Relaxed surfaces of Ba3AgTeClO6 (P21/m)

Miller indices refer to the conventional cell with roughly a = 6.1 Å, b = 6.0 Å, c = 12.1 Å, beta = 104.7°. A slab's termination, or an adsorbate's site, needn't be the most stable one. Unless it was free, the lattice is the bulk crystal's, which may come from another functional.

A (001) slab (2 Ag, 6 Ba, 2 Cl, 12 O and 2 Te atoms), relaxed in r2SCAN:
24
Lattice="5.9871 0 0 0 6.0481 0 0 0 26.1389" pbc="T T F"
Cl 4.49 0.055 7.808
O 1.497 3.287 8.941
Ba 4.49 3.092 9.093
Ba 1.497 6.021 9.099
O 0.127 1.667 10.671
O 2.867 1.667 10.671
Te 1.497 3.034 10.864
Ag 4.49 0.045 11.039
O 0.116 4.404 11.016
O 2.877 4.404 11.016
O 1.497 2.783 12.764
Ba 1.497 0.036 13.07
Ba 4.49 3.094 13.069
O 4.49 0.346 13.375
Ag 1.497 3.084 15.1
O 3.11 4.774 15.123
O 5.871 4.774 15.123
Te 4.49 0.096 15.275
O 3.12 1.462 15.468
O 5.86 1.462 15.468
Ba 1.497 0.037 17.046
Ba 4.49 3.156 17.04
O 4.49 5.89 17.198
Cl 1.497 3.074 18.331
